Mg4ReN4 (P-43m)

The formula and the starting structure were drawn at random, so another structure may well be more stable.

We optimised the atoms and lattice with plane-wave PBEsol in VASP, keeping the symmetry. We then ran LAK (VASP) on the result. For comparison we relaxed it with the machine-learned potential MACE-MPA-0.

Computing times, on virtual CPUs of a shared server
Method | k-points | One run
PBEsol (VASP) | 7×7×7 | 2.4 min on 1 CPU
LAK (VASP) | 7×7×7 | 8.4 min on 1 CPU
MACE-MPA-0 | n/a | under 1 s on 1 CPU
One run is the wall time to compute the 9-atom cell from scratch, at fixed geometry with those k-points, plus any analysis of its bands, orbitals and charges, which differs between methods.

The density of states is a broadened average over interpolated bands, and can be 20% or more from the value at the Fermi level itself. The spins were started parallel, and another order may lie lower. The k-mesh alone can make changes of about 3% in the density of states, so its trend here is hardly resolved.

Cubic, P-43m (No. 215), with a = 4.818 Å
N 4e (0.258, 0.258, 0.258)
Mg 3d (0, 0, 1/2), 1a (0, 0, 0)
Re 1b (1/2, 1/2, 1/2)

At 0 K, MACE-MPA-0 finds no imaginary vibration in a supercell of 72 atoms.

Property | Method and value
Formation energy (eV/atom) | PBEsol gives −0.064, MACE-MPA-0 gives −0.117
Spin moment per atom (μB) | PBEsol gives 0.21, LAK gives 0.00
Volume per atom (Å³) | PBEsol gives 12.43, MACE-MPA-0 gives 12.71
Bulk modulus (GPa) | MACE-MPA-0 gives 87
Density of states at E_F (states/eV per atom) | PBEsol gives 0.54, LAK gives 0.66

It has no band gap in PBEsol, and the states at the Fermi level are mainly Re d and N p.